Relaxed point defects in KSi2P3 (C2/c)

Each is one defect in a periodic cell, named by the atoms that it adds and removes. Nearby atoms may have rearranged, and its site needn't be the most stable one. Unless it was free, the lattice is the bulk crystal's, which may come from another functional.

V in place of one Si atom (K16P48Si31V, charge -1, atomic moments summing to 1.7 μB), loosely relaxed in r2SCAN:
96
Lattice="0 -10.1688 0 -10.1701 0 0.0014 2.5419 0 -20.9968" pbc="T T T"
P -1.907 -8.265 -19.663
P -4.452 -5.72 -19.661
P -6.992 -3.18 -19.661
P 0.631 -0.636 -19.662
K -6.988 -8.27 -19.599
K 0.64 -5.731 -19.588
K -1.901 -3.19 -19.591
K -4.44 -0.646 -19.598
Si -3.18 -6.994 -18.352
Si 1.905 -1.908 -18.352
Si -0.638 -9.533 -18.346
Si -5.721 -4.449 -18.347
P -4.513 -8.327 -17.124
P 0.695 -8.2 -17.109
P -7.052 -5.782 -17.108
P -1.847 -5.658 -17.125
P 0.572 -3.242 -17.125
P -4.39 -3.115 -17.109
P -1.969 -0.698 -17.109
P -6.931 -0.572 -17.125
Si 1.899 -9.553 -15.741
Si -3.171 -9.514 -15.739
Si -5.699 -6.984 -15.739
Si -0.658 -6.999 -15.739
Si -3.187 -4.469 -15.74
Si -8.256 -4.43 -15.738
Si -5.744 -1.914 -15.739
Si -0.614 -1.899 -15.74
P -7.066 -8.187 -14.386
P 0.707 -5.794 -14.386
P -1.98 -3.104 -14.388
P -4.38 -0.707 -14.386
P -1.83 -8.34 -14.347
P -4.527 -5.642 -14.347
P -6.916 -3.255 -14.346
P 0.559 -0.557 -14.348
Si -5.724 -9.53 -13.163
Si -0.636 -4.447 -13.165
Si -3.178 -6.99 -13.147
Si -8.262 -1.904 -13.146
P -4.456 -8.264 -11.852
K 0.64 -8.267 -11.876
K -6.999 -5.726 -11.88
P -1.898 -5.716 -11.85
K -4.444 -3.171 -11.892
P 0.631 -3.181 -11.853
K -1.92 -0.642 -11.897
P -6.986 -0.63 -11.847
P -0.735 -9.477 -9.161
P -5.787 -4.34 -9.166
P -8.241 -7.003 -9.132
P -3.16 -1.902 -9.146
K -5.702 -9.526 -9.019
K -3.201 -6.96 -9.047
K -0.604 -4.459 -9.043
K -8.3 -1.887 -9.038
Si 0.621 -8.276 -7.853
Si -6.962 -5.702 -7.842
Si -4.45 -3.156 -7.845
Si -1.913 -0.631 -7.821
P -8.24 -9.682 -6.701
P -5.562 -7.014 -6.682
P -3.077 -4.504 -6.666
P -3.248 -9.478 -6.578
P -0.706 -6.904 -6.646
P -8.326 -4.379 -6.603
P -0.574 -1.994 -6.602
P -5.765 -1.813 -6.615
V -6.998 -8.272 -5.291
Si -1.868 -8.258 -5.261
Si -4.409 -5.693 -5.301
Si -6.957 -3.171 -5.258
Si -1.937 -3.185 -5.254
Si -9.527 -0.634 -5.261
Si 0.629 -5.729 -5.234
Si -4.426 -0.665 -5.189
P -0.692 -9.601 -3.873
P -3.233 -7.05 -3.914
P -5.759 -4.53 -3.898
P -0.59 -4.377 -3.894
P -8.309 -1.975 -3.887
P -5.598 -9.508 -3.832
P -8.234 -6.881 -3.837
P -3.09 -1.873 -3.842
Si -1.908 -5.732 -2.663
Si -9.537 -8.25 -2.643
Si -4.451 -3.202 -2.645
Si -6.96 -0.652 -2.644
K -3.2 -9.559 -1.481
K -5.728 -7.01 -1.504
K -8.296 -4.475 -1.486
K -0.608 -1.894 -1.471
P -8.264 -9.548 -1.345
P -0.692 -7.024 -1.322
P -3.181 -4.479 -1.338
P -5.756 -1.988 -1.315

V in place of one Si atom (K16P48Si31V, atomic moments summing to 1 μB), relaxed in r2SCAN:
96
Lattice="0 -10.1688 0 -10.1701 0 0.0014 2.5419 0 -20.9968" pbc="T T T"
P -1.906 -8.264 -19.657
P -4.453 -5.718 -19.656
P -6.991 -3.179 -19.656
P 0.632 -0.634 -19.657
K -6.993 -8.261 -19.572
K 0.641 -5.723 -19.57
K -1.91 -3.178 -19.572
K -4.444 -0.639 -19.57
Si -0.637 -9.533 -18.341
Si -3.179 -6.991 -18.347
Si -5.722 -4.448 -18.34
Si 1.906 -1.906 -18.348
P -4.514 -8.325 -17.123
P 0.696 -8.2 -17.107
P -7.052 -5.783 -17.105
P -1.845 -5.656 -17.123
P 0.573 -3.243 -17.124
P -4.389 -3.115 -17.106
P -1.968 -0.698 -17.107
P -6.93 -0.571 -17.122
Si 1.9 -9.552 -15.739
Si -3.172 -9.514 -15.741
Si -5.699 -6.984 -15.737
Si -0.658 -6.998 -15.739
Si -3.185 -4.468 -15.738
Si -8.256 -4.43 -15.738
Si -5.743 -1.913 -15.738
Si -0.614 -1.901 -15.741
P -1.833 -8.339 -14.35
P -7.065 -8.188 -14.384
P 0.708 -5.795 -14.385
P -1.976 -3.105 -14.386
P -4.378 -0.707 -14.386
P 0.56 -0.56 -14.351
P -4.527 -5.641 -14.347
P -6.914 -3.256 -14.346
Si -5.721 -9.533 -13.164
Si -0.634 -4.45 -13.164
Si -3.178 -6.989 -13.149
Si -8.261 -1.906 -13.149
P -4.456 -8.263 -11.852
K 0.607 -8.288 -11.949
K -7 -5.725 -11.923
P 0.635 -3.184 -11.852
K -4.417 -3.148 -11.944
K -1.914 -0.639 -11.928
P -1.9 -5.717 -11.849
P -6.986 -0.632 -11.847
P -0.667 -9.555 -9.155
P -8.314 -7.039 -9.186
P -5.681 -4.399 -9.186
P -3.16 -1.88 -9.153
K -5.692 -9.541 -9.067
K -3.168 -7.014 -9.073
K -0.652 -4.417 -9.07
K -8.297 -1.888 -9.072
V -6.998 -5.719 -7.93
Si 0.594 -8.297 -7.838
Si -4.418 -3.14 -7.837
Si -1.911 -0.634 -7.816
P -8.183 -9.606 -6.65
P -3.253 -9.458 -6.615
P -5.626 -7.087 -6.595
P -0.712 -6.905 -6.649
P -3.108 -4.531 -6.65
P -8.364 -4.348 -6.594
P -0.566 -1.979 -6.617
P -5.808 -1.831 -6.648
Si -7.009 -8.258 -5.26
Si -1.894 -8.247 -5.263
Si -4.454 -5.705 -5.259
Si 0.636 -5.73 -5.26
Si -6.981 -3.179 -5.258
Si -1.925 -3.19 -5.264
Si -9.522 -0.621 -5.263
Si -4.466 -0.648 -5.262
P -0.698 -9.595 -3.89
P -5.668 -9.47 -3.888
P -3.24 -7.046 -3.889
P -8.207 -6.931 -3.873
P -5.781 -4.506 -3.873
P -0.578 -4.39 -3.888
P -8.321 -1.966 -3.887
P -3.118 -1.843 -3.889
Si -9.54 -8.266 -2.65
Si -1.908 -5.718 -2.652
Si -4.446 -3.173 -2.651
Si -6.993 -0.635 -2.651
K -3.185 -9.527 -1.444
K -5.722 -6.989 -1.434
K -8.271 -4.444 -1.439
K -0.639 -1.902 -1.439
P -8.27 -9.54 -1.339
P -0.645 -6.997 -1.341
P -3.17 -4.44 -1.339
P -5.713 -1.897 -1.34

Zn in place of one Si atom (K16P48Si31Zn, charge -2), relaxed in r2SCAN:
96
Lattice="0 -10.1688 0 -10.1701 0 0.0014 2.5419 0 -20.9968" pbc="T T T"
K -6.989 -8.267 -19.654
P -1.912 -8.267 -19.661
P -4.456 -5.724 -19.661
P -6.996 -3.184 -19.659
P 0.628 -0.639 -19.658
K 0.638 -5.736 -19.628
K -1.904 -3.195 -19.629
K -4.442 -0.645 -19.647
Si -3.185 -6.996 -18.353
Si 1.903 -1.911 -18.352
Si -0.642 -9.534 -18.349
Si -5.724 -4.453 -18.349
P -4.516 -8.327 -17.121
P 0.692 -8.202 -17.11
P -7.055 -5.783 -17.107
P -1.85 -5.66 -17.124
P 0.57 -3.243 -17.121
P -4.393 -3.117 -17.11
P -1.971 -0.698 -17.107
P -6.934 -0.573 -17.125
Si 1.897 -9.551 -15.74
Si -3.174 -9.515 -15.737
Si -5.704 -6.985 -15.737
Si -0.659 -6.999 -15.738
Si -3.189 -4.468 -15.74
Si -8.258 -4.432 -15.735
Si -5.745 -1.914 -15.739
Si -0.617 -1.899 -15.738
P -7.07 -8.187 -14.382
P 0.705 -5.795 -14.381
P -1.983 -3.103 -14.385
P -4.383 -0.707 -14.382
P -1.832 -8.34 -14.345
P -4.529 -5.641 -14.347
P -6.917 -3.255 -14.346
P 0.557 -0.557 -14.347
Si -5.726 -9.529 -13.158
Si -0.639 -4.446 -13.163
Si -3.181 -6.99 -13.145
Si -8.262 -1.903 -13.143
P -4.457 -8.264 -11.85
P -1.903 -5.713 -11.852
P 0.629 -3.179 -11.855
K -1.913 -0.628 -11.852
K 0.643 -8.257 -11.818
K -6.991 -5.72 -11.83
K -4.447 -3.159 -11.849
P -6.988 -0.628 -11.847
P -5.813 -4.309 -9.166
P -3.184 -1.869 -9.157
P -0.735 -9.462 -9.142
P -8.242 -6.981 -9.132
K -3.184 -6.962 -9
K -0.583 -4.469 -8.99
K -8.304 -1.873 -8.982
K -5.728 -9.502 -8.934
Si -4.459 -3.135 -7.85
Si 0.659 -8.296 -7.827
Si -6.938 -5.708 -7.822
Si -1.925 -0.622 -7.818
P -8.189 -9.666 -6.702
P -5.557 -7.032 -6.705
P -3.068 -4.482 -6.69
P -3.256 -9.478 -6.56
P -0.678 -6.912 -6.633
P -8.325 -4.396 -6.59
P -0.58 -1.983 -6.603
P -5.767 -1.8 -6.604
Si -4.417 -5.692 -5.365
Zn -6.959 -8.266 -5.254
Si -1.864 -8.254 -5.262
Si -6.957 -3.172 -5.264
Si -1.933 -3.182 -5.253
Si -9.502 -0.603 -5.314
Si -9.511 -5.762 -5.195
Si -4.443 -0.655 -5.156
P -0.674 -9.601 -3.894
P -3.247 -7.032 -3.95
P -5.748 -4.54 -3.93
P -0.595 -4.388 -3.896
P -8.314 -1.96 -3.915
P -5.578 -9.508 -3.789
P -8.206 -6.88 -3.809
P -3.092 -1.885 -3.836
Si -9.525 -8.238 -2.666
Si -1.922 -5.741 -2.671
Si -6.949 -0.658 -2.661
Si -4.462 -3.221 -2.648
K -5.736 -7.025 -1.587
K -3.182 -9.56 -1.523
K -8.303 -4.48 -1.541
K -0.601 -1.899 -1.534
P -8.278 -9.571 -1.35
P -0.726 -7.061 -1.335
P -3.199 -4.501 -1.333
P -5.801 -2.04 -1.316

Zn in place of one Si atom (K16P48Si31Zn), loosely relaxed in r2SCAN:
96
Lattice="0 -10.1688 0 -10.1701 0 0.0014 2.5419 0 -20.9968" pbc="T T T"
P -2.08 -8.339 -19.702
P -4.534 -5.726 -19.654
K 0.586 -5.704 -19.664
K -1.979 -3.205 -19.591
P -6.908 -3.044 -19.598
K -4.436 -0.635 -19.577
P 0.646 -0.603 -19.624
K -7.05 -8.277 -19.511
Si -0.689 -9.471 -18.371
Si -3.295 -7.047 -18.357
Si -5.741 -4.438 -18.306
Si 1.827 -1.951 -18.312
P 0.566 -7.95 -17.334
P -1.979 -5.627 -17.19
P 0.548 -3.457 -17.234
P -1.949 -0.722 -17.152
P -6.995 -5.827 -17.056
P -4.455 -3.068 -17.061
P -4.587 -8.39 -17.049
P -7.464 -0.808 -16.503
Si -0.739 -6.935 -15.856
Si -0.576 -2.031 -15.909
Si -3.167 -9.584 -15.736
Zn 1.855 -8.865 -15.713
Si -8.25 -4.507 -15.73
Si -3.184 -4.406 -15.748
Si -5.619 -6.935 -15.625
Si -5.777 -2.03 -15.566
P 1.101 -0.839 -14.956
P -1.757 -8.382 -14.423
P 0.648 -5.821 -14.429
P -1.933 -3.048 -14.432
P -4.383 -5.614 -14.301
P -4.389 -0.723 -14.331
P -6.949 -7.941 -14.16
P -6.88 -3.458 -14.23
Si -0.625 -4.427 -13.199
Si -8.174 -1.959 -13.17
Si -5.677 -9.467 -13.139
Si -3.065 -7.035 -13.143
K 0.687 -8.274 -11.954
P -1.82 -5.72 -11.853
K -4.375 -3.204 -11.882
P 0.532 -3.028 -11.909
P -6.994 -0.604 -11.877
K -1.926 -0.616 -11.903
P -4.287 -8.328 -11.814
K -6.942 -5.709 -11.812
K -5.699 -9.515 -9.093
P -0.632 -9.529 -9.141
P -8.256 -6.983 -9.134
K -3.154 -6.965 -9.079
P -5.724 -4.434 -9.124
K -0.602 -4.425 -9.087
K -8.255 -1.884 -9.094
P -3.168 -1.898 -9.135
Si 0.638 -8.257 -7.839
Si -6.99 -5.714 -7.821
Si -4.443 -3.164 -7.83
Si -1.901 -0.626 -7.829
P -8.181 -9.604 -6.644
P -3.25 -9.449 -6.615
P -5.645 -7.06 -6.609
P -0.711 -6.904 -6.648
P -3.096 -4.519 -6.643
P -8.336 -4.366 -6.61
P -0.56 -1.972 -6.61
P -5.798 -1.814 -6.646
Si -7.012 -8.26 -5.253
Si -1.886 -8.246 -5.26
Si -4.441 -5.694 -5.258
Si 0.629 -5.73 -5.256
Si -6.972 -3.159 -5.259
Si -1.927 -3.173 -5.255
Si -9.527 -0.608 -5.257
Si -4.456 -0.641 -5.256
P -0.702 -9.591 -3.877
P -5.661 -9.461 -3.883
P -3.242 -7.049 -3.89
P -8.202 -6.92 -3.87
P -5.787 -4.506 -3.879
P -0.575 -4.378 -3.888
P -8.327 -1.962 -3.889
P -3.116 -1.83 -3.873
Si -9.538 -8.258 -2.652
Si -1.909 -5.715 -2.661
Si -4.457 -3.166 -2.662
Si -6.999 -0.626 -2.654
K -3.197 -9.518 -1.42
K -5.746 -6.967 -1.436
K -8.294 -4.426 -1.424
P -3.181 -4.436 -1.357
K -0.647 -1.887 -1.417
P -8.271 -9.528 -1.338
P -0.639 -6.985 -1.344
P -5.728 -1.901 -1.347

Zn in place of one Si atom (K16P48Si31Zn, charge +2, atomic moments summing to 0.9 μB), relaxed in r2SCAN:
96
Lattice="0 -10.1688 0 -10.1701 0 0.0014 2.5419 0 -20.9968" pbc="T T T"
P -1.812 -8.398 -19.596
K -7.038 -8.301 -19.568
P -4.381 -5.853 -19.6
K 0.63 -5.731 -19.584
P -6.918 -3.314 -19.595
K -1.939 -3.193 -19.577
P 0.702 -0.788 -19.602
K -4.485 -0.669 -19.577
Si -0.568 -9.697 -18.287
Si -3.106 -7.136 -18.301
Si -5.655 -4.597 -18.286
Si 1.967 -2.064 -18.291
P -4.445 -8.508 -17.115
P -7.001 -5.949 -17.071
P -1.749 -5.815 -17.083
P 0.637 -3.405 -17.054
P 0.778 -8.416 -17.014
P -4.315 -3.276 -17.042
P -1.893 -0.875 -17.045
P -6.881 -0.762 -17.022
Si -3.12 -9.693 -15.709
Si -5.637 -7.181 -15.734
Si -0.593 -7.187 -15.706
Si -8.196 -4.61 -15.691
Si -3.097 -4.643 -15.7
Si -5.671 -2.103 -15.668
Si -0.556 -2.087 -15.666
Si -8.225 -9.781 -15.635
P -6.986 -8.405 -14.355
P -4.436 -5.843 -14.352
P -1.768 -8.527 -14.322
P 0.786 -6.006 -14.342
P -6.819 -3.489 -14.277
P -1.921 -3.279 -14.295
P -4.301 -0.897 -14.331
P 0.605 -0.797 -14.208
Si -0.638 -4.742 -13.155
Si -5.645 -9.729 -13.115
Si -3.126 -7.194 -13.128
Si -8.108 -2.112 -13.076
K -6.664 -6.153 -12.214
K 0.682 -8.406 -11.99
K -1.918 -0.659 -11.919
P -4.367 -8.468 -11.803
P -1.902 -5.906 -11.789
P 0.705 -3.508 -11.773
K -4.433 -3.277 -11.823
P -6.897 -0.82 -11.755
P -8.294 -4.537 -10.14
P -8.316 -6.649 -9.457
P -0.697 -9.353 -9.205
P -3.21 -1.684 -9.164
K -5.657 -9.499 -9.036
K -3.132 -7.056 -9.036
K -1.026 -4.164 -8.964
K -8.431 -1.561 -8.946
Si 0.504 -7.983 -7.953
Si -1.91 -0.448 -7.828
Si -4.355 -2.867 -7.723
Zn -7.169 -5.751 -7.614
P -8.177 -9.284 -6.799
P -0.751 -6.636 -6.686
P -3.251 -9.289 -6.621
P -5.513 -6.941 -6.629
P -3.121 -4.331 -6.599
P -8.391 -4.1 -6.626
P -0.567 -1.793 -6.637
P -5.837 -1.624 -6.632
Si -9.501 -0.363 -5.376
Si -6.958 -8.053 -5.315
Si -1.885 -8.048 -5.3
Si -9.528 -5.496 -5.279
Si -7.003 -2.998 -5.258
Si -4.469 -5.532 -5.238
Si -1.909 -2.986 -5.227
Si -4.458 -0.467 -5.248
P -0.667 -9.395 -3.967
P -8.339 -1.712 -3.973
P -5.671 -9.286 -3.904
P -3.221 -6.873 -3.904
P -8.188 -6.741 -3.938
P -5.817 -4.343 -3.872
P -0.564 -4.202 -3.864
P -3.125 -1.662 -3.864
Si -9.514 -8.084 -2.698
Si -1.895 -5.56 -2.655
Si -4.459 -3.024 -2.659
Si -6.998 -0.459 -2.673
K -3.085 -9.482 -1.416
P -8.258 -9.352 -1.369
K -5.645 -6.959 -1.403
P -0.619 -6.847 -1.366
K -8.195 -4.436 -1.397
P -3.192 -4.309 -1.351
P -5.754 -1.763 -1.365
K -0.508 -1.827 -1.421

Zn in place of one Si atom (K16P48Si31Zn, charge +4), relaxed in r2SCAN:
96
Lattice="0 -10.1688 0 -10.1701 0 0.0014 2.5419 0 -20.9968" pbc="T T T"
P -1.817 -8.41 -19.593
K -7.027 -8.308 -19.557
P -4.379 -5.854 -19.606
K 0.635 -5.752 -19.562
P -6.914 -3.323 -19.597
K -1.944 -3.214 -19.559
P 0.694 -0.798 -19.607
K -4.481 -0.671 -19.562
Si -0.575 -9.71 -18.287
Si -3.108 -7.139 -18.31
Si -5.654 -4.606 -18.288
Si 1.961 -2.076 -18.303
P -4.447 -8.511 -17.114
P -6.996 -5.957 -17.066
P -1.75 -5.816 -17.086
P 0.776 -8.433 -17.021
P 0.635 -3.41 -17.049
P -4.315 -3.289 -17.035
P -1.893 -0.89 -17.036
P -6.887 -0.763 -17.031
Si -3.119 -9.694 -15.713
Si -5.635 -7.188 -15.726
Si -0.59 -7.191 -15.717
Si -3.092 -4.652 -15.69
Si -8.194 -4.617 -15.693
Si -5.671 -2.101 -15.678
Si -0.549 -2.091 -15.656
Si -8.225 -9.788 -15.63
P -6.984 -8.411 -14.354
P 0.793 -6.023 -14.356
P -1.763 -8.531 -14.333
P -4.432 -5.851 -14.348
P -6.809 -3.493 -14.288
P -1.906 -3.29 -14.289
P -4.299 -0.899 -14.345
P 0.615 -0.809 -14.196
Si -0.627 -4.768 -13.158
Si -5.638 -9.735 -13.121
Si -3.121 -7.204 -13.131
Si -8.081 -2.12 -13.073
K -6.677 -6.137 -12.204
K 0.691 -8.418 -12.02
K -1.926 -0.651 -11.952
K -4.396 -3.296 -11.928
P -4.364 -8.475 -11.808
P -1.892 -5.922 -11.789
P 0.775 -3.587 -11.78
P -6.864 -0.841 -11.753
P -8.347 -4.538 -10.049
P -8.336 -6.668 -9.461
P -0.702 -9.352 -9.22
K -5.709 -9.459 -9.068
K -3.134 -7.099 -9.088
P -3.251 -1.641 -9.138
K -1.106 -4.165 -9.023
K -8.461 -1.53 -9.008
Si 0.491 -7.984 -7.963
Si -1.886 -0.426 -7.817
Zn -7.206 -5.799 -7.603
Si -4.152 -2.615 -7.461
P -8.192 -9.285 -6.804
P -0.77 -6.631 -6.7
P -8.387 -4.096 -6.651
P -3.247 -9.274 -6.623
P -5.506 -6.941 -6.638
P -3.131 -4.347 -6.607
P -0.548 -1.795 -6.643
P -5.886 -1.6 -6.63
Si -9.501 -0.355 -5.369
Si -6.971 -8.045 -5.333
Si -1.885 -8.039 -5.294
Si 0.635 -5.494 -5.304
Si -4.497 -5.535 -5.22
Si -7.025 -3.004 -5.239
Si -1.9 -2.966 -5.234
Si -4.447 -0.443 -5.244
P -0.678 -9.396 -3.959
P -8.187 -6.723 -3.957
P -8.355 -1.716 -3.962
P -5.691 -9.284 -3.914
P -3.237 -6.874 -3.901
P -5.828 -4.337 -3.861
P -0.58 -4.206 -3.881
P -3.123 -1.653 -3.87
Si -9.51 -8.074 -2.717
Si -1.902 -5.558 -2.658
Si -4.463 -3.005 -2.655
Si -7.005 -0.458 -2.666
K -3.074 -9.482 -1.392
P -8.247 -9.324 -1.376
K -5.645 -6.975 -1.37
P -0.606 -6.833 -1.378
K -8.179 -4.44 -1.375
P -3.205 -4.306 -1.358
K -0.494 -1.827 -1.4
P -5.752 -1.749 -1.36

Zn in place of one Si atom (K16P48Si31Zn, charge +1, atomic moments summing to 0.4 μB), loosely relaxed in r2SCAN:
96
Lattice="0 -10.1688 0 -10.1701 0 0.0014 2.5419 0 -20.9968" pbc="T T T"
P -1.906 -8.26 -19.662
P -4.45 -5.713 -19.665
P -6.987 -3.176 -19.662
P 0.634 -0.63 -19.672
K -6.993 -8.259 -19.528
K 0.642 -5.726 -19.509
K -1.909 -3.179 -19.53
K -4.444 -0.643 -19.509
Si -0.635 -9.532 -18.356
Si -3.178 -6.989 -18.358
Si -5.722 -4.446 -18.351
Si 1.905 -1.904 -18.363
P -4.519 -8.322 -17.145
P 0.695 -8.201 -17.12
P -7.053 -5.785 -17.123
P -1.846 -5.653 -17.138
P 0.572 -3.245 -17.149
P -4.388 -3.118 -17.117
P -1.97 -0.699 -17.129
P -6.931 -0.57 -17.141
Si 1.899 -9.556 -15.759
Si -3.176 -9.512 -15.771
Si -5.701 -6.985 -15.757
Si -0.662 -6.999 -15.761
Si -3.187 -4.472 -15.755
Si -8.259 -4.43 -15.763
Si -5.748 -1.914 -15.761
Si -0.615 -1.905 -15.77
P -1.84 -8.344 -14.38
P -7.068 -8.189 -14.407
P 0.709 -5.797 -14.413
P -4.531 -5.642 -14.366
P -6.916 -3.261 -14.374
P -1.973 -3.107 -14.414
P -4.381 -0.702 -14.42
P 0.558 -0.572 -14.381
Si -5.721 -9.531 -13.194
Si -3.186 -6.998 -13.179
Si -0.628 -4.449 -13.195
Si -8.265 -1.916 -13.178
K 0.57 -8.348 -12.088
K -4.372 -3.086 -12.089
K -6.993 -5.727 -12.009
K -1.911 -0.638 -11.958
P -4.451 -8.274 -11.871
P -1.9 -5.72 -11.887
P 0.632 -3.185 -11.872
P -6.988 -0.636 -11.887
P -8.455 -7.171 -9.411
P -5.545 -4.249 -9.417
P -0.68 -9.568 -9.145
K -5.767 -9.514 -9.142
K -3.211 -6.944 -9.144
K -0.64 -4.477 -9.142
K -8.236 -1.905 -9.148
P -3.141 -1.863 -9.141
Zn -7.065 -5.642 -8.55
Si 0.597 -8.298 -7.888
Si -4.415 -3.14 -7.89
Si -1.91 -0.631 -7.81
P -8.168 -9.57 -6.634
P -3.289 -9.42 -6.616
P -0.675 -6.896 -6.636
P -3.14 -4.543 -6.636
P -0.527 -2.015 -6.621
P -5.813 -1.865 -6.635
P -6.187 -6.524 -6.335
P -7.782 -4.929 -6.314
Si -1.896 -8.238 -5.263
Si -1.915 -3.201 -5.268
Si -9.509 -0.627 -5.267
Si -4.472 -0.643 -5.263
Si -7.12 -8.246 -5.134
Si -9.52 -5.857 -5.131
Si -4.464 -5.591 -5.135
Si -6.852 -3.191 -5.132
P -0.72 -9.622 -3.896
P -5.669 -9.451 -3.881
P -3.256 -7.041 -3.883
P -0.552 -4.398 -3.887
P -8.311 -1.989 -3.886
P -3.089 -1.819 -3.897
P -8.268 -7.001 -3.666
P -5.708 -4.443 -3.666
Si -1.903 -5.72 -2.624
Si -6.99 -0.637 -2.624
Si -9.62 -8.354 -2.542
Si -4.355 -3.09 -2.543
K -3.184 -9.525 -1.408
K -5.706 -7.007 -1.367
K -8.28 -4.429 -1.37
K -0.631 -1.91 -1.403
P -8.315 -9.633 -1.282
P -0.727 -7.045 -1.285
P -3.077 -4.393 -1.282
P -5.664 -1.814 -1.285

Zn in place of one Si atom (K16P48Si31Zn, charge +3, atomic moments summing to 0.5 μB), relaxed in r2SCAN:
96
Lattice="0 -10.1688 0 -10.1701 0 0.0014 2.5419 0 -20.9968" pbc="T T T"
P -1.806 -8.398 -19.589
P -4.375 -5.853 -19.599
K 0.642 -5.743 -19.56
P -6.91 -3.313 -19.591
P 0.704 -0.79 -19.601
K -4.469 -0.673 -19.553
K -7.027 -8.311 -19.544
K -1.929 -3.206 -19.548
Si -0.562 -9.699 -18.283
Si -3.102 -7.134 -18.298
Si -5.649 -4.598 -18.285
Si 1.971 -2.064 -18.289
P -4.442 -8.506 -17.115
P -6.996 -5.952 -17.073
P -1.745 -5.812 -17.085
P 0.638 -3.405 -17.057
P 0.784 -8.419 -17.014
P -4.309 -3.276 -17.042
P -1.888 -0.877 -17.043
P -6.878 -0.757 -17.025
Si -3.115 -9.689 -15.714
Si -5.636 -7.184 -15.732
Si -0.59 -7.187 -15.712
Si -8.194 -4.611 -15.7
Si -3.092 -4.644 -15.699
Si -5.667 -2.1 -15.678
Si -0.546 -2.084 -15.667
Si -8.221 -9.782 -15.632
P -6.984 -8.405 -14.351
P 0.795 -6.013 -14.352
P -4.434 -5.845 -14.353
P -1.763 -8.526 -14.327
P -6.811 -3.492 -14.289
P -1.905 -3.28 -14.297
P -4.297 -0.895 -14.342
P 0.615 -0.802 -14.198
Si -0.631 -4.757 -13.164
Si -5.636 -9.729 -13.122
Si -3.124 -7.196 -13.133
Si -8.084 -2.116 -13.079
K -6.68 -6.137 -12.217
K 0.69 -8.417 -12.024
K -4.393 -3.296 -11.954
K -1.928 -0.651 -11.958
P -4.367 -8.466 -11.804
P -1.897 -5.911 -11.79
P 0.745 -3.551 -11.783
P -6.863 -0.84 -11.755
P -8.333 -4.55 -10.093
P -8.339 -6.684 -9.46
P -0.707 -9.364 -9.223
K -5.717 -9.456 -9.069
K -3.128 -7.101 -9.092
P -3.256 -1.651 -9.138
K -1.081 -4.165 -9.021
K -8.463 -1.552 -9.008
Si 0.487 -7.989 -7.972
Si -1.899 -0.425 -7.815
Zn -7.222 -5.795 -7.597
Si -4.157 -2.622 -7.458
P -8.197 -9.289 -6.805
P -0.767 -6.637 -6.699
P -0.561 -1.794 -6.653
P -3.259 -9.271 -6.628
P -5.516 -6.94 -6.642
P -3.133 -4.354 -6.612
P -8.399 -4.093 -6.643
P -5.891 -1.611 -6.626
Si -9.509 -0.365 -5.372
Si -6.974 -8.05 -5.333
Si -1.888 -8.042 -5.298
Si 0.636 -5.501 -5.302
Si -4.5 -5.543 -5.221
Si -7.029 -3.022 -5.234
Si -1.9 -2.971 -5.237
Si -4.447 -0.449 -5.247
P -0.681 -9.399 -3.962
P -8.192 -6.733 -3.954
P -8.359 -1.722 -3.965
P -5.697 -9.296 -3.917
P -3.236 -6.877 -3.905
P -5.82 -4.34 -3.856
P -0.586 -4.219 -3.886
P -3.13 -1.665 -3.875
Si -9.515 -8.081 -2.712
Si -1.91 -5.562 -2.651
Si -7.009 -0.469 -2.669
Si -4.459 -3.019 -2.649
K -3.068 -9.498 -1.37
P -8.249 -9.335 -1.378
K -5.627 -6.971 -1.353
P -0.607 -6.833 -1.377
K -8.177 -4.451 -1.353
K -0.508 -1.857 -1.374
P -5.75 -1.753 -1.364
P -3.187 -4.298 -1.349
